Relaxed surfaces of La2CoHfO6 (P21/c)

Miller indices refer to the conventional cell with roughly a = 8.1 Å, b = 5.7 Å, c = 5.8 Å, beta = 90.3°. A slab's termination, or an adsorbate's site, needn't be the most stable one. Unless it was free, the lattice is the bulk crystal's, which may come from another functional.

A (11-1) slab with OH added as an adsorbate (Co12HHf12La24O73, net moment 1 μB), relaxed in r2SCAN+U with the first 34 atoms held:
122
Lattice="8.0366 0 0 0.4441 18.3822 0 0 0 26.4134" pbc="T T F"
O 6.053 0.544 6.738
O 2.258 9.735 6.738
O 1.838 6.46 7.161
O 6.076 15.651 7.16
La 7.781 1.839 7.549
La 3.985 11.029 7.549
O 1.906 0.808 7.617
O 6.146 10 7.622
La 4.124 1.718 7.654
La 0.328 10.909 7.654
O 6.712 6.163 7.794
O 4.396 7.74 7.762
O 2.916 15.354 7.793
O 0.599 16.932 7.762
O 5.836 3.261 7.959
Hf 2.4 8.11 7.986
O 2.04 12.452 7.959
Hf 6.64 17.301 7.986
Hf 6.334 8.033 8.21
Hf 2.538 17.225 8.209
O 2.693 3.72 8.27
O 6.933 12.912 8.27
La 4.478 5.262 8.582
La 0.683 14.453 8.584
O 0.325 8.587 8.656
O 4.564 17.779 8.656
La 0.692 5.37 8.761
La 4.933 14.56 8.761
O 6.794 0.68 9.296
O 2.997 9.871 9.296
O 0.197 3.18 9.734
O 2.652 6.854 9.731
O 4.437 12.372 9.734
O 6.892 16.045 9.731
Co 2.233 2.746 9.94
Co 6.476 11.944 9.946
Co 6.191 2.719 9.954
Co 2.403 11.93 9.968
O 4.182 2.136 10.132
O 0.39 11.328 10.133
O 6.035 7.85 10.194
O 2.239 17.034 10.192
O 5.65 4.757 10.609
O 1.837 13.955 10.617
La 3.864 0.014 11.087
La 8.12 9.235 11.115
La 7.937 0.034 11.2
O 0.219 6.126 11.192
La 4.132 9.28 11.207
O 6.737 13.588 11.25
O 4.46 15.329 11.153
O 2.477 4.395 11.251
O 1.776 1.464 11.501
O 6.013 10.658 11.526
Hf 2.258 6.398 11.699
Hf 6.25 6.386 11.711
Hf 2.468 15.564 11.733
Hf 6.511 15.587 11.706
O 6.49 2.162 11.949
O 2.73 11.348 11.967
La 0.337 3.593 12.239
O 4.265 6.716 12.229
O 2.037 8.393 12.196
O 6.233 17.583 12.177
La 4.626 12.793 12.282
O 0.472 15.935 12.266
La 4.35 3.511 12.411
La 0.56 12.687 12.442
O 6.788 7.965 12.92
O 3.034 17.168 12.904
O 6.433 4.977 13.312
O 0.335 10.545 13.323
O 2.705 14.144 13.294
O 4.113 1.397 13.446
Co 6.045 0.845 13.477
Co 2.071 0.914 13.483
Co 2.239 10.063 13.549
Co 6.366 10.122 13.538
O 5.982 15.037 13.604
O 0.02 0.511 13.704
O 1.876 5.904 13.66
O 4.261 9.754 13.825
O 1.635 2.97 14.05
O 6.008 12.154 14.044
La 3.971 7.476 14.576
O 0.396 13.865 14.732
La 8.327 16.672 14.721
O 4.151 4.394 14.809
La 8.172 7.375 14.802
La 4.484 16.589 14.812
O 1.902 8.894 15.131
O 6.237 18.203 15.15
Hf 6.151 4.71 15.306
Hf 2.406 13.849 15.283
Hf 6.448 13.795 15.343
O 2.252 0.249 15.381
Hf 2.135 4.558 15.39
O 6.626 9.421 15.44
O 8.14 4.892 15.56
O 4.383 13.837 15.584
La 0.317 1.728 15.908
O 5.928 6.618 15.94
O 2.337 11.938 15.94
O 2.29 15.766 15.912
La 4.093 1.622 15.999
O 6.207 2.824 15.981
La 4.671 11.025 15.997
O 2.507 6.378 16.247
O 6.621 15.665 16.172
La 0.264 10.688 16.441
O 2.233 2.99 16.669
O 6.651 12.31 16.656
O 4.016 8.732 16.846
O 0.459 17.945 16.941
Co 2.281 8.121 16.983
Co 2.48 17.464 17.01
Co 5.964 8.298 17.051
Co 6.482 17.411 17.061
O 4.495 17.786 17.159
O 0.6 8.452 17.369
O 6.251 9.924 18.042
H 6.003 9.991 18.966

A (11-1) slab with O added as an adsorbate (Co12Hf12La24O73, net moment 4 μB), relaxed in r2SCAN+U with the first 34 atoms held:
121
Lattice="8.0366 0 0 0.4441 18.3822 0 0 0 26.4134" pbc="T T F"
O 6.053 0.544 6.738
O 2.258 9.735 6.738
O 1.838 6.46 7.161
O 6.076 15.651 7.16
La 7.781 1.839 7.549
La 3.985 11.029 7.549
O 1.906 0.808 7.617
O 6.146 10 7.622
La 4.124 1.718 7.654
La 0.328 10.909 7.654
O 6.712 6.163 7.794
O 4.396 7.74 7.762
O 2.916 15.354 7.793
O 0.599 16.932 7.762
O 5.836 3.261 7.959
Hf 2.4 8.11 7.986
O 2.04 12.452 7.959
Hf 6.64 17.301 7.986
Hf 6.334 8.033 8.21
Hf 2.538 17.225 8.209
O 2.693 3.72 8.27
O 6.933 12.912 8.27
La 4.478 5.262 8.582
La 0.683 14.453 8.584
O 0.325 8.587 8.656
O 4.564 17.779 8.656
La 0.692 5.37 8.761
La 4.933 14.56 8.761
O 6.794 0.68 9.296
O 2.997 9.871 9.296
O 0.197 3.18 9.734
O 2.652 6.854 9.731
O 4.437 12.372 9.734
O 6.892 16.045 9.731
Co 2.24 2.74 9.934
Co 6.204 2.722 9.956
Co 2.402 11.948 9.969
Co 6.475 11.947 9.95
O 4.197 2.135 10.134
O 0.401 11.324 10.14
O 6.027 7.855 10.183
O 2.23 17.026 10.186
O 5.656 4.776 10.611
O 1.828 13.93 10.606
La 3.862 0.009 11.075
La 8.164 9.208 11.087
O 4.451 15.342 11.136
La 7.948 0.034 11.2
O 2.504 4.397 11.216
O 0.228 6.173 11.176
La 4.153 9.27 11.184
O 6.718 13.592 11.238
O 1.79 1.458 11.481
O 6.037 10.639 11.529
Hf 2.29 6.394 11.703
Hf 6.261 6.4 11.715
Hf 2.471 15.536 11.732
Hf 6.508 15.594 11.697
O 6.512 2.184 11.956
O 2.731 11.273 12.055
La 0.374 3.622 12.247
O 2.064 8.389 12.218
O 6.217 17.578 12.204
O 4.279 6.731 12.251
O 0.466 15.923 12.262
La 4.374 3.509 12.405
La 4.677 12.795 12.402
La 0.524 12.712 12.465
O 6.768 8.038 12.878
O 3.009 17.162 12.892
O 6.464 5.001 13.306
O 0.493 10.502 13.333
O 2.686 14.113 13.265
O 4.137 1.373 13.441
Co 2.091 0.92 13.472
Co 6.085 0.87 13.469
Co 6.427 10.166 13.49
O 1.804 5.778 13.582
Co 2.303 10.11 13.558
O 5.918 15.01 13.558
O 0.055 0.503 13.687
O 4.163 9.92 13.841
O 6.401 12.194 13.865
O 1.672 2.94 14.037
La 4.09 7.591 14.649
O 0.455 13.964 14.734
La 4.555 16.707 14.727
La 8.438 16.695 14.74
O 4.188 4.366 14.807
La 0.22 7.39 14.768
O 1.958 9.064 15.061
O 6.312 18.252 15.155
Hf 2.164 4.564 15.345
Hf 6.192 4.74 15.305
O 6.522 9.383 15.301
O 4.43 13.504 15.325
Hf 2.449 13.826 15.31
Hf 6.494 13.809 15.282
O 2.282 0.24 15.369
O 0.133 4.842 15.555
La 0.343 1.745 15.907
O 6.015 6.666 15.883
O 2.47 15.735 15.923
La 4.126 1.673 15.99
O 6.237 2.843 15.996
O 2.488 6.436 16.096
O 6.582 15.679 16.101
O 2.272 12.047 16.22
La 4.665 11.039 16.262
La 8.247 10.709 16.468
O 6.658 12.39 16.639
O 2.257 3.005 16.653
O 4.213 8.676 16.809
Co 6.178 8.445 16.916
O 0.521 17.91 16.921
Co 2.259 8.109 17.001
O 0.275 8.338 17.037
Co 6.52 17.421 17.037
Co 2.569 17.467 17.01
O 4.554 17.841 17.151
O 6.264 10.01 17.752

A (11-1) slab with O added as an adsorbate (Co12Hf12La24O73), relaxed in r2SCAN+U with the first 34 atoms held:
121
Lattice="8.0366 0 0 0.4441 18.3822 0 0 0 26.4134" pbc="T T F"
O 6.053 0.544 6.738
O 2.258 9.735 6.738
O 1.838 6.46 7.161
O 6.076 15.651 7.16
La 7.781 1.839 7.549
La 3.985 11.029 7.549
O 1.906 0.808 7.617
O 6.146 10 7.622
La 4.124 1.718 7.654
La 0.328 10.909 7.654
O 6.712 6.163 7.794
O 4.396 7.74 7.762
O 2.916 15.354 7.793
O 0.599 16.932 7.762
O 5.836 3.261 7.959
Hf 2.4 8.11 7.986
O 2.04 12.452 7.959
Hf 6.64 17.301 7.986
Hf 6.334 8.033 8.21
Hf 2.538 17.225 8.209
O 2.693 3.72 8.27
O 6.933 12.912 8.27
La 4.478 5.262 8.582
La 0.683 14.453 8.584
O 0.325 8.587 8.656
O 4.564 17.779 8.656
La 0.692 5.37 8.761
La 4.933 14.56 8.761
O 6.794 0.68 9.296
O 2.997 9.871 9.296
O 0.197 3.18 9.734
O 2.652 6.854 9.731
O 4.437 12.372 9.734
O 6.892 16.045 9.731
Co 2.242 2.743 9.938
Co 6.475 11.943 9.946
Co 6.202 2.722 9.956
Co 2.403 11.946 9.967
O 4.199 2.136 10.134
O 0.401 11.324 10.133
O 6.033 7.851 10.186
O 2.229 17.028 10.185
O 5.663 4.773 10.62
O 1.83 13.936 10.601
La 3.858 0.01 11.074
La 8.162 9.21 11.087
O 4.45 15.339 11.14
La 7.946 0.031 11.205
O 2.505 4.397 11.22
O 0.229 6.173 11.179
La 4.161 9.272 11.179
O 6.715 13.599 11.218
O 1.786 1.457 11.488
O 6.041 10.637 11.522
Hf 2.29 6.396 11.705
Hf 6.262 6.404 11.728
Hf 2.468 15.538 11.728
Hf 6.506 15.591 11.697
O 6.512 2.181 11.965
O 2.733 11.287 12.036
La 0.365 3.629 12.241
O 2.082 8.394 12.2
O 6.211 17.576 12.206
O 4.28 6.727 12.256
O 0.464 15.916 12.263
La 4.379 3.514 12.412
La 0.514 12.712 12.447
La 4.671 12.793 12.383
O 6.768 8.032 12.896
O 3.013 17.164 12.889
O 6.459 5.016 13.333
O 0.485 10.5 13.289
O 2.677 14.116 13.259
Co 2.082 0.912 13.476
Co 6.08 0.861 13.472
O 4.13 1.377 13.45
Co 2.287 10.112 13.524
Co 6.434 10.167 13.5
O 1.802 5.783 13.586
O 5.93 15.007 13.567
O 0.054 0.473 13.693
O 4.163 9.937 13.837
O 6.419 12.215 13.824
O 1.629 2.935 14.045
La 4.059 7.603 14.642
O 0.449 13.951 14.748
La 4.555 16.698 14.721
La 8.416 16.661 14.746
O 4.183 4.344 14.817
La 0.211 7.394 14.798
O 1.942 9.061 15.002
O 6.309 18.243 15.162
Hf 2.151 4.559 15.347
Hf 6.183 4.746 15.332
O 6.511 9.444 15.328
O 4.423 13.446 15.291
Hf 2.443 13.81 15.294
Hf 6.486 13.763 15.278
O 2.288 0.237 15.376
O 0.124 4.891 15.583
La 0.339 1.716 15.908
O 2.481 15.711 15.921
La 4.122 1.671 15.996
O 6.245 2.851 16.002
O 5.976 6.678 15.969
O 2.528 6.41 16.089
O 6.561 15.644 16.109
La 4.61 11.007 16.194
O 2.265 12.013 16.182
La 8.272 10.649 16.473
O 6.619 12.294 16.607
O 2.244 2.991 16.651
O 4.092 8.744 16.809
O 0.518 17.873 16.916
Co 2.284 8.073 17.03
O 0.389 8.334 17.033
Co 2.573 17.448 17.004
Co 6.508 17.389 17.042
Co 6.121 8.416 17.052
O 4.553 17.825 17.155
O 6.301 9.869 17.959

A (11-1) slab with O added as an adsorbate (Co12Hf12La24O73, net moment 2 μB), relaxed in r2SCAN+U with the first 34 atoms held:
121
Lattice="8.0366 0 0 0.4441 18.3822 0 0 0 26.4134" pbc="T T F"
O 6.053 0.544 6.738
O 2.258 9.735 6.738
O 1.838 6.46 7.161
O 6.076 15.651 7.16
La 7.781 1.839 7.549
La 3.985 11.029 7.549
O 1.906 0.808 7.617
O 6.146 10 7.622
La 4.124 1.718 7.654
La 0.328 10.909 7.654
O 6.712 6.163 7.794
O 4.396 7.74 7.762
O 2.916 15.354 7.793
O 0.599 16.932 7.762
O 5.836 3.261 7.959
Hf 2.4 8.11 7.986
O 2.04 12.452 7.959
Hf 6.64 17.301 7.986
Hf 6.334 8.033 8.21
Hf 2.538 17.225 8.209
O 2.693 3.72 8.27
O 6.933 12.912 8.27
La 4.478 5.262 8.582
La 0.683 14.453 8.584
O 0.325 8.587 8.656
O 4.564 17.779 8.656
La 0.692 5.37 8.761
La 4.933 14.56 8.761
O 6.794 0.68 9.296
O 2.997 9.871 9.296
O 0.197 3.18 9.734
O 2.652 6.854 9.731
O 4.437 12.372 9.734
O 6.892 16.045 9.731
Co 2.238 2.744 9.941
Co 6.466 11.945 9.938
Co 6.199 2.721 9.96
Co 2.405 11.936 9.974
O 4.193 2.135 10.138
O 0.38 11.313 10.129
O 6.04 7.848 10.185
O 2.229 17.03 10.186
O 5.652 4.774 10.626
O 1.811 13.95 10.599
La 3.858 0.001 11.076
La 8.122 9.199 11.068
O 4.446 15.337 11.138
La 7.943 0.019 11.205
O 2.498 4.408 11.238
O 0.232 6.17 11.206
La 4.168 9.277 11.162
O 6.715 13.59 11.215
O 1.78 1.458 11.486
O 6.045 10.615 11.519
Hf 2.292 6.39 11.718
Hf 6.253 6.399 11.747
Hf 2.465 15.534 11.728
Hf 6.503 15.578 11.696
O 2.721 11.328 11.945
O 6.51 2.171 11.966
O 4.273 6.779 12.247
O 2.057 8.431 12.224
O 6.21 17.566 12.2
La 0.357 3.61 12.253
O 0.46 15.912 12.265
La 4.369 3.488 12.422
La 0.523 12.699 12.433
La 4.652 12.772 12.371
O 6.79 8.026 12.89
O 3.01 17.161 12.889
O 6.431 5.007 13.339
O 2.679 14.112 13.261
O 4.135 1.36 13.446
O 0.477 10.482 13.37
Co 6.076 0.837 13.476
Co 2.082 0.894 13.476
Co 2.252 9.976 13.498
Co 6.412 10.155 13.52
O 1.88 5.822 13.628
O 5.928 14.993 13.566
O 0.044 0.462 13.696
O 4.139 9.951 13.831
O 6.404 12.198 13.813
O 1.644 2.915 14.03
La 4.029 7.532 14.707
O 0.445 13.926 14.735
La 8.406 16.631 14.743
La 4.542 16.655 14.728
O 4.186 4.294 14.823
La 0.185 7.338 14.827
O 1.969 8.858 15.078
O 6.296 18.211 15.16
Hf 6.173 4.702 15.348
O 6.491 9.398 15.342
O 4.418 13.442 15.317
Hf 6.483 13.732 15.272
Hf 2.436 13.779 15.289
O 2.284 0.207 15.375
Hf 2.163 4.518 15.372
O 0.123 4.837 15.536
La 0.335 1.683 15.908
O 2.46 15.681 15.922
La 4.123 1.627 16.006
O 6.241 2.816 16.032
O 5.97 6.617 16.013
O 2.255 11.959 16.139
O 6.563 15.612 16.108
O 2.548 6.304 16.202
La 4.617 10.965 16.221
La 8.264 10.602 16.48
O 6.632 12.257 16.594
O 2.238 2.942 16.656
O 4.085 8.7 16.832
O 0.509 17.846 16.913
Co 2.246 8.018 17.04
Co 2.561 17.413 17.003
Co 6.503 17.354 17.041
O 0.334 8.285 17.069
Co 6.127 8.386 17.084
O 4.545 17.785 17.155
O 6.28 9.871 17.958

A (11-1) slab with O added as an adsorbate (Co12Hf12La24O73, net moment 2 μB), relaxed in r2SCAN+U with the first 34 atoms held:
121
Lattice="8.0366 0 0 0.4441 18.3822 0 0 0 26.4134" pbc="T T F"
O 6.053 0.544 6.738
O 2.258 9.735 6.738
O 1.838 6.46 7.161
O 6.076 15.651 7.16
La 7.781 1.839 7.549
La 3.985 11.029 7.549
O 1.906 0.808 7.617
O 6.146 10 7.622
La 4.124 1.718 7.654
La 0.328 10.909 7.654
O 6.712 6.163 7.794
O 4.396 7.74 7.762
O 2.916 15.354 7.793
O 0.599 16.932 7.762
O 5.836 3.261 7.959
Hf 2.4 8.11 7.986
O 2.04 12.452 7.959
Hf 6.64 17.301 7.986
Hf 6.334 8.033 8.21
Hf 2.538 17.225 8.209
O 2.693 3.72 8.27
O 6.933 12.912 8.27
La 4.478 5.262 8.582
La 0.683 14.453 8.584
O 0.325 8.587 8.656
O 4.564 17.779 8.656
La 0.692 5.37 8.761
La 4.933 14.56 8.761
O 6.794 0.68 9.296
O 2.997 9.871 9.296
O 0.197 3.18 9.734
O 2.652 6.854 9.731
O 4.437 12.372 9.734
O 6.892 16.045 9.731
Co 2.237 2.745 9.939
Co 6.466 11.957 9.949
Co 6.197 2.726 9.956
Co 2.396 11.937 9.972
O 4.19 2.136 10.132
O 0.364 11.318 10.127
O 6.028 7.864 10.184
O 2.229 17.033 10.187
O 5.652 4.771 10.609
O 1.814 13.952 10.604
La 3.857 0.014 11.079
La 8.166 9.198 11.09
O 4.444 15.331 11.145
La 7.938 0.037 11.202
O 2.492 4.393 11.237
O 0.228 6.161 11.192
La 4.127 9.277 11.217
O 6.709 13.59 11.232
O 1.78 1.459 11.49
O 6.041 10.643 11.606
Hf 2.285 6.39 11.707
Hf 6.251 6.403 11.715
Hf 2.455 15.553 11.729
Hf 6.505 15.59 11.699
O 6.505 2.174 11.957
O 2.723 11.353 11.957
O 4.275 6.742 12.239
O 2.059 8.388 12.226
O 6.213 17.576 12.191
La 0.355 3.613 12.253
La 4.617 12.816 12.348
O 0.458 15.933 12.263
La 4.365 3.511 12.419
La 0.528 12.693 12.442
O 6.767 8.033 12.87
O 3.013 17.167 12.894
O 6.443 5.002 13.308
O 0.345 10.5 13.277
O 2.675 14.135 13.275
O 4.128 1.379 13.438
Co 2.08 0.912 13.475
Co 6.064 0.85 13.474
Co 6.398 10.208 13.507
O 1.864 5.833 13.625
Co 2.261 10.088 13.559
O 5.935 15.006 13.57
O 0.035 0.496 13.698
O 4.292 9.886 13.808
O 6.277 12.162 13.889
O 1.661 2.938 14.033
La 4.024 7.559 14.65
O 0.422 13.919 14.72
La 8.39 16.674 14.739
O 4.178 4.356 14.813
La 0.205 7.39 14.77
La 4.516 16.644 14.755
O 6.272 18.215 15.147
O 1.962 8.976 15.181
O 6.58 9.467 15.2
Hf 6.177 4.732 15.308
Hf 2.417 13.817 15.301
Hf 6.472 13.788 15.299
O 2.271 0.231 15.37
Hf 2.157 4.549 15.371
O 4.405 13.59 15.393
O 0.123 4.841 15.533
La 0.332 1.732 15.906
O 5.996 6.66 15.908
O 2.394 15.73 15.928
La 4.114 1.646 15.992
O 6.229 2.829 15.973
O 2.272 11.989 16.124
O 6.579 15.651 16.128
O 2.504 6.36 16.197
La 4.653 10.987 16.17
La 8.259 10.658 16.477
O 6.648 12.327 16.622
O 2.246 2.975 16.659
O 4.206 8.644 16.808
O 0.487 17.907 16.921
Co 2.219 8.057 17.027
O 8.23 8.282 17.049
Co 6.156 8.359 17.002
Co 6.494 17.399 17.046
Co 2.533 17.457 17.008
O 4.526 17.805 17.152
O 6.228 9.947 17.757

A (11-1) slab with O added as an adsorbate (Co12Hf12La24O73), relaxed in r2SCAN+U with the first 34 atoms held:
121
Lattice="8.0366 0 0 0.4441 18.3822 0 0 0 26.4134" pbc="T T F"
O 6.053 0.544 6.738
O 2.258 9.735 6.738
O 1.838 6.46 7.161
O 6.076 15.651 7.16
La 7.781 1.839 7.549
La 3.985 11.029 7.549
O 1.906 0.808 7.617
O 6.146 10 7.622
La 4.124 1.718 7.654
La 0.328 10.909 7.654
O 6.712 6.163 7.794
O 4.396 7.74 7.762
O 2.916 15.354 7.793
O 0.599 16.932 7.762
O 5.836 3.261 7.959
Hf 2.4 8.11 7.986
O 2.04 12.452 7.959
Hf 6.64 17.301 7.986
Hf 6.334 8.033 8.21
Hf 2.538 17.225 8.209
O 2.693 3.72 8.27
O 6.933 12.912 8.27
La 4.478 5.262 8.582
La 0.683 14.453 8.584
O 0.325 8.587 8.656
O 4.564 17.779 8.656
La 0.692 5.37 8.761
La 4.933 14.56 8.761
O 6.794 0.68 9.296
O 2.997 9.871 9.296
O 0.197 3.18 9.734
O 2.652 6.854 9.731
O 4.437 12.372 9.734
O 6.892 16.045 9.731
Co 2.238 2.745 9.938
Co 6.466 11.953 9.945
Co 6.201 2.728 9.959
Co 2.389 11.935 9.967
O 4.195 2.139 10.135
O 0.361 11.316 10.126
O 6.028 7.868 10.188
O 2.23 17.038 10.189
O 5.656 4.778 10.62
O 1.815 13.955 10.608
La 3.857 0.016 11.078
La 8.153 9.199 11.09
O 4.444 15.33 11.145
La 7.94 0.041 11.202
O 2.494 4.395 11.224
O 0.223 6.174 11.191
La 4.133 9.277 11.205
O 6.709 13.588 11.229
O 1.782 1.458 11.488
O 6.043 10.648 11.6
Hf 2.285 6.394 11.704
Hf 6.251 6.411 11.729
Hf 2.455 15.556 11.728
Hf 6.505 15.591 11.7
O 2.704 11.357 11.949
O 6.508 2.181 11.964
O 4.271 6.74 12.245
O 2.056 8.392 12.196
O 6.212 17.573 12.195
La 0.362 3.626 12.253
La 4.609 12.815 12.326
O 0.458 15.935 12.265
La 4.37 3.515 12.414
La 0.517 12.69 12.439
O 6.756 8.047 12.886
O 3.016 17.165 12.899
O 6.449 5.02 13.331
O 0.323 10.513 13.31
O 2.685 14.14 13.277
O 4.128 1.38 13.438
Co 2.08 0.91 13.475
Co 6.063 0.851 13.47
Co 2.254 10.083 13.517
Co 6.378 10.199 13.52
O 1.834 5.793 13.6
O 5.94 14.994 13.572
O 0.032 0.491 13.698
O 4.301 9.897 13.778
O 6.222 12.142 13.902
O 1.649 2.928 14.036
La 4.036 7.596 14.653
O 0.42 13.895 14.72
La 8.385 16.685 14.733
O 4.187 4.335 14.813
La 0.232 7.367 14.788
La 4.513 16.642 14.758
O 1.959 8.955 15.08
O 6.269 18.207 15.145
O 6.545 9.444 15.248
Hf 6.177 4.74 15.331
Hf 2.415 13.83 15.294
Hf 6.471 13.785 15.306
O 2.27 0.23 15.373
Hf 2.167 4.55 15.362
O 4.403 13.629 15.438
O 0.124 4.839 15.556
La 0.335 1.741 15.904
O 2.38 15.73 15.923
La 4.118 1.649 15.982
O 6.23 2.84 16
O 5.994 6.673 15.971
O 2.523 6.368 16.143
O 2.293 11.98 16.1
O 6.596 15.641 16.135
La 4.63 11.02 16.158
La 0.272 10.647 16.425
O 6.651 12.292 16.596
O 2.255 2.977 16.656
O 4.114 8.757 16.779
O 0.485 17.909 16.918
Co 2.262 8.088 16.991
O 0.329 8.319 17.03
Co 6.169 8.414 17.021
Co 6.496 17.392 17.044
Co 2.529 17.458 17.006
O 4.526 17.79 17.147
O 6.303 9.912 17.871

A (11-1) slab with O added as an adsorbate (Co12Hf12La24O73, net moment 2 μB), relaxed in r2SCAN+U with the first 34 atoms held:
121
Lattice="8.0366 0 0 0.4441 18.3822 0 0 0 26.4134" pbc="T T F"
O 6.053 0.544 6.738
O 2.258 9.735 6.738
O 1.838 6.46 7.161
O 6.076 15.651 7.16
La 7.781 1.839 7.549
La 3.985 11.029 7.549
O 1.906 0.808 7.617
O 6.146 10 7.622
La 4.124 1.718 7.654
La 0.328 10.909 7.654
O 6.712 6.163 7.794
O 4.396 7.74 7.762
O 2.916 15.354 7.793
O 0.599 16.932 7.762
O 5.836 3.261 7.959
Hf 2.4 8.11 7.986
O 2.04 12.452 7.959
Hf 6.64 17.301 7.986
Hf 6.334 8.033 8.21
Hf 2.538 17.225 8.209
O 2.693 3.72 8.27
O 6.933 12.912 8.27
La 4.478 5.262 8.582
La 0.683 14.453 8.584
O 0.325 8.587 8.656
O 4.564 17.779 8.656
La 0.692 5.37 8.761
La 4.933 14.56 8.761
O 6.794 0.68 9.296
O 2.997 9.871 9.296
O 0.197 3.18 9.734
O 2.652 6.854 9.731
O 4.437 12.372 9.734
O 6.892 16.045 9.731
Co 2.238 2.746 9.938
Co 6.195 2.718 9.953
Co 2.41 11.953 9.971
Co 6.48 11.956 9.961
O 4.188 2.134 10.134
O 0.411 11.332 10.14
O 6.033 7.85 10.186
O 2.228 17.035 10.184
O 5.657 4.765 10.611
O 1.83 13.938 10.604
La 3.857 0.005 11.073
La 8.163 9.216 11.087
O 4.449 15.361 11.126
La 7.949 0.027 11.204
O 2.495 4.396 11.236
O 0.229 6.15 11.184
La 4.17 9.283 11.184
O 6.724 13.601 11.233
O 1.783 1.467 11.493
O 6.049 10.64 11.551
Hf 2.28 6.402 11.703
Hf 6.263 6.393 11.713
Hf 2.474 15.535 11.733
Hf 6.511 15.595 11.695
O 6.504 2.176 11.95
O 2.77 11.295 12.082
La 0.353 3.614 12.234
O 4.281 6.727 12.239
O 2.076 8.4 12.18
O 6.206 17.579 12.221
O 0.463 15.934 12.26
La 4.365 3.513 12.41
La 4.695 12.804 12.428
La 0.537 12.708 12.47
O 6.772 8.006 12.895
O 3.001 17.174 12.89
O 6.447 4.993 13.311
O 0.519 10.481 13.258
O 2.684 14.124 13.263
Co 2.084 0.934 13.477
Co 6.08 0.88 13.473
O 4.125 1.386 13.453
Co 6.486 10.187 13.531
O 5.882 15.008 13.545
O 1.853 5.863 13.622
Co 2.322 10.105 13.552
O 0.059 0.505 13.691
O 4.173 9.879 13.855
O 6.46 12.232 13.85
O 1.629 2.973 14.05
La 4.048 7.544 14.583
O 0.462 14.022 14.735
La 0.429 16.689 14.745
La 4.569 16.734 14.708
O 4.168 4.375 14.813
La 8.193 7.434 14.785
O 1.965 8.962 15.014
O 6.313 18.302 15.175
Hf 6.174 4.747 15.312
O 6.636 9.447 15.334
O 4.43 13.447 15.295
Hf 2.453 13.819 15.319
Hf 6.502 13.818 15.264
O 2.284 0.254 15.373
Hf 2.139 4.582 15.361
O 8.155 4.939 15.564
La 0.334 1.726 15.913
O 5.936 6.664 15.915
O 2.504 15.736 15.928
La 4.121 1.688 16.009
O 6.243 2.866 16.009
O 6.562 15.707 16.067
O 2.53 6.43 16.156
O 2.229 12.061 16.241
La 4.684 11.051 16.325
O 2.231 3.014 16.656
La 8.171 10.722 16.693
O 6.657 12.445 16.661
Co 2.292 8.151 16.95
O 3.993 8.724 16.881
O 0.538 17.894 16.923
Co 6.068 8.381 17.045
Co 6.516 17.424 17.042
Co 2.587 17.465 17.013
O 0.544 8.353 17.199
O 4.553 17.864 17.165
O 6.172 10.081 17.841

A (11-1) slab with O added as an adsorbate (Co12Hf12La24O73, net moment 2 μB), relaxed in r2SCAN+U with the first 34 atoms held:
121
Lattice="8.0366 0 0 0.4441 18.3822 0 0 0 26.4134" pbc="T T F"
O 6.053 0.544 6.738
O 2.258 9.735 6.738
O 1.838 6.46 7.161
O 6.076 15.651 7.16
La 7.781 1.839 7.549
La 3.985 11.029 7.549
O 1.906 0.808 7.617
O 6.146 10 7.622
La 4.124 1.718 7.654
La 0.328 10.909 7.654
O 6.712 6.163 7.794
O 4.396 7.74 7.762
O 2.916 15.354 7.793
O 0.599 16.932 7.762
O 5.836 3.261 7.959
Hf 2.4 8.11 7.986
O 2.04 12.452 7.959
Hf 6.64 17.301 7.986
Hf 6.334 8.033 8.21
Hf 2.538 17.225 8.209
O 2.693 3.72 8.27
O 6.933 12.912 8.27
La 4.478 5.262 8.582
La 0.683 14.453 8.584
O 0.325 8.587 8.656
O 4.564 17.779 8.656
La 0.692 5.37 8.761
La 4.933 14.56 8.761
O 6.794 0.68 9.296
O 2.997 9.871 9.296
O 0.197 3.18 9.734
O 2.652 6.854 9.731
O 4.437 12.372 9.734
O 6.892 16.045 9.731
Co 2.241 2.745 9.938
Co 6.477 11.946 9.949
Co 6.2 2.723 9.957
Co 2.402 11.943 9.969
O 4.195 2.134 10.135
O 0.404 11.326 10.139
O 6.031 7.849 10.183
O 2.229 17.03 10.186
O 5.655 4.769 10.616
O 1.831 13.935 10.605
La 3.86 0.009 11.074
La 8.158 9.208 11.082
O 4.45 15.342 11.137
La 7.946 0.033 11.203
O 2.504 4.397 11.228
O 0.229 6.155 11.18
La 4.155 9.266 11.187
O 6.718 13.597 11.223
O 1.786 1.459 11.489
O 6.043 10.632 11.517
Hf 2.287 6.398 11.708
Hf 6.261 6.399 11.721
Hf 2.469 15.54 11.729
Hf 6.509 15.592 11.696
O 6.512 2.177 11.96
O 2.723 11.289 12.052
La 0.365 3.623 12.243
O 2.057 8.397 12.194
O 6.213 17.576 12.206
O 4.279 6.742 12.251
O 0.464 15.92 12.263
La 4.372 3.51 12.412
La 4.669 12.8 12.381
La 0.524 12.712 12.459
O 6.791 8.024 12.874
O 3.011 17.166 12.89
O 6.453 5.004 13.32
O 2.684 14.122 13.264
O 4.133 1.378 13.447
O 0.492 10.518 13.369
Co 2.086 0.917 13.474
Co 6.079 0.863 13.474
Co 2.295 10.103 13.549
Co 6.43 10.169 13.485
O 1.826 5.805 13.601
O 5.921 15.006 13.56
O 0.05 0.488 13.695
O 4.163 9.897 13.819
O 6.391 12.212 13.836
O 1.649 2.942 14.04
La 4.059 7.578 14.655
O 0.449 13.953 14.739
La 4.55 16.69 14.725
La 8.426 16.673 14.743
O 4.18 4.361 14.817
La 0.201 7.392 14.785
O 1.972 9.035 15.04
O 6.301 18.244 15.159
Hf 6.182 4.736 15.319
O 6.514 9.412 15.289
O 4.426 13.492 15.328
Hf 2.445 13.814 15.3
Hf 6.487 13.784 15.279
O 2.284 0.237 15.372
Hf 2.153 4.557 15.354
O 0.124 4.866 15.562
La 0.34 1.725 15.906
O 5.988 6.66 15.937
O 2.465 15.724 15.924
La 4.121 1.663 15.999
O 6.238 2.841 15.991
O 2.501 6.408 16.132
O 6.572 15.661 16.103
La 4.658 10.999 16.21
O 2.269 12.012 16.163
La 8.257 10.666 16.412
O 6.641 12.33 16.614
O 2.246 2.992 16.655
O 4.153 8.673 16.836
O 0.515 17.89 16.917
O 0.324 8.325 17.034
Co 6.143 8.379 17.005
Co 6.51 17.401 17.04
Co 2.567 17.452 17.007
Co 2.269 8.06 17.06
O 4.55 17.829 17.157
O 6.239 9.938 17.804
